Relaxed structures: I41/amd CaCrO4(110) on R-3m B6P(0001)

1 cell of CaCrO4(110) on 1 of B6P(0001), with [1-11] along [11-20]; the film is strained by +1.4% and −4.5% in the plane and −1.0% along its normal. The learned potential PET-MAD placed the film on the substrate, for up to three pairs of terminations. DFT then relaxed up to 6 Å on each side of the interface, with the rest of the substrate held and the rest of the film rigid, and the same atoms of each slab alone.

The interface (60 B, 8 Ca, 8 Cr, 32 O and 10 P atoms), relaxed in r2SCAN+rVV10:
118
Lattice="5.9723 0 0 -2.9861 5.1722 0 0 0 53.76" pbc="T T F"
B 0 0.937 7.271
B -2.175 4.709 7.264
B 2.179 4.708 7.268
P 2.985 1.721 7.424
B 1.473 0.852 8.166
B 4.499 0.851 8.168
B 2.989 3.469 8.161
B -0.001 1.648 8.828
B -1.56 4.348 8.82
B 1.56 4.348 8.822
P 0 3.45 9.372
B 0.932 0.535 9.861
B 5.039 0.537 9.862
B 2.987 4.093 9.858
B 2.04 1.177 11.025
B 3.93 1.177 11.024
B 2.985 2.813 11.023
P 0 3.447 11.6
B 2.986 0.114 12.071
B 1.591 2.529 12.071
B 4.381 2.529 12.071
B 1.591 0.919 12.744
B 4.381 0.919 12.744
B 2.986 3.335 12.744
P 0 0 13.257
B 2.986 0.641 13.796
B 2.049 2.265 13.796
B 3.924 2.265 13.796
B -0.938 2.907 14.957
B 0.938 2.907 14.957
B 0 4.531 14.957
P 0 0 15.496
B 0 1.837 16.009
B -1.395 4.253 16.009
B 1.395 4.253 16.009
B -1.395 2.643 16.682
B 1.395 2.643 16.682
B 0 5.059 16.682
P 2.986 1.724 17.195
B 0 2.365 17.733
B -0.937 3.989 17.733
B 0.937 3.989 17.733
B 0 1.083 18.895
B -2.049 4.631 18.895
B 2.049 4.631 18.895
P 2.986 1.724 19.433
B 1.395 0.805 19.947
B 4.577 0.805 19.947
B 2.986 3.562 19.947
B 0 1.611 20.62
B -1.591 4.367 20.62
B 1.591 4.367 20.62
P 0 3.448 21.125
B 0.94 0.539 21.672
B 5.037 0.547 21.669
B 2.981 4.091 21.675
B 2.056 1.182 22.828
B 3.932 1.198 22.827
B 2.971 2.795 22.846
P -0.001 3.452 23.368
B 3.018 0.114 23.88
B 1.569 2.519 23.892
B 4.375 2.557 23.88
B 1.578 0.867 24.535
B 4.439 0.927 24.543
B 2.948 3.379 24.547
P 0 0 25.191
B 3.032 0.749 25.488
B 2.09 2.197 25.599
B 3.875 2.274 25.582
O -1.437 2.921 26.675
O 1.404 2.392 26.818
Cr -0.064 2.631 27.721
Ca 1.339 0.006 27.769
O -0.391 1.293 28.603
O 0.145 3.994 28.601
O 2.564 1.3 29.318
O 3.126 3.921 29.298
Cr 2.853 2.613 30.246
Ca 4.355 0.036 30.283
O 4.174 2.268 31.149
O 1.541 2.97 31.156
O 0.042 0.255 31.951
O -0.294 4.977 31.954
Ca -0.126 2.614 32.773
Cr 1.366 0.028 32.885
O 1.397 1.315 33.892
O -1.647 3.914 33.892
O 4.385 1.315 34.241
O 1.338 3.912 34.237
Cr 4.351 0.026 35.245
Ca 2.864 2.617 35.358
O 3.034 0.146 36.207
O 2.681 5.079 36.208
O 1.186 2.498 36.97
O -1.445 2.73 36.978
Ca 1.367 0.028 37.826
Cr -0.127 2.614 37.938
O -0.154 1.327 38.945
O -0.097 3.901 38.945
O 2.831 1.326 39.289
O 2.892 3.901 39.293
Cr 2.858 2.612 40.298
Ca 4.357 0.031 40.41
O 4.177 2.381 41.236
O 1.536 2.841 41.231
O 0.066 0.389 42.017
O -0.316 4.833 42.013
Cr 1.369 0.026 42.929
Ca -0.125 2.612 42.929
O 1.682 1.34 43.844
O -1.927 3.887 43.85
O 4.761 1.336 44.686
O 0.972 3.895 44.669
Ca 2.862 2.612 45.387
Cr 4.354 0.025 45.619
O 3.103 0.551 46.507
O 2.608 4.661 46.518

The strained slab of I41/amd CaCrO4(110) alone (8 Ca, 8 Cr and 32 O atoms), relaxed in r2SCAN+rVV10:
48
Lattice="5.9723 0 0 -2.9861 5.1722 0 0 0 33.6" pbc="T T F"
O 1.129 2.071 6.915
O -1.353 3.127 6.914
Cr -0.113 2.599 7.818
Ca 1.38 0.012 8.01
O -0.507 1.285 8.752
O 0.28 3.912 8.753
O 2.563 1.286 9.542
O 3.184 3.912 9.543
Ca 4.365 0.013 10.448
Cr 2.872 2.599 10.463
O 4.174 2.233 11.378
O 1.569 2.963 11.375
O 0.055 0.24 12.16
O -0.285 4.958 12.158
Ca -0.114 2.598 12.98
Cr 1.379 0.012 13.092
O 1.409 1.299 14.1
O -1.634 3.898 14.1
O 4.398 1.299 14.448
O 1.351 3.896 14.444
Cr 4.364 0.01 15.453
Ca 2.877 2.601 15.565
O 3.047 0.131 16.414
O 2.694 5.063 16.415
O 1.198 2.482 17.177
O -1.432 2.715 17.185
Ca 1.379 0.012 18.033
Cr -0.114 2.598 18.145
O -0.141 1.312 19.152
O -0.084 3.885 19.152
O 2.844 1.31 19.497
O 2.905 3.885 19.501
Cr 2.871 2.596 20.505
Ca 4.37 0.015 20.618
O 4.19 2.365 21.444
O 1.549 2.825 21.439
O 0.079 0.373 22.224
O -0.303 4.817 22.221
Cr 1.382 0.01 23.136
Ca -0.112 2.596 23.137
O 1.695 1.324 24.052
O -1.914 3.872 24.058
O 4.774 1.32 24.893
O 0.984 3.879 24.876
Ca 2.874 2.596 25.594
Cr 4.367 0.009 25.826
O 3.115 0.535 26.715
O 2.621 4.645 26.725
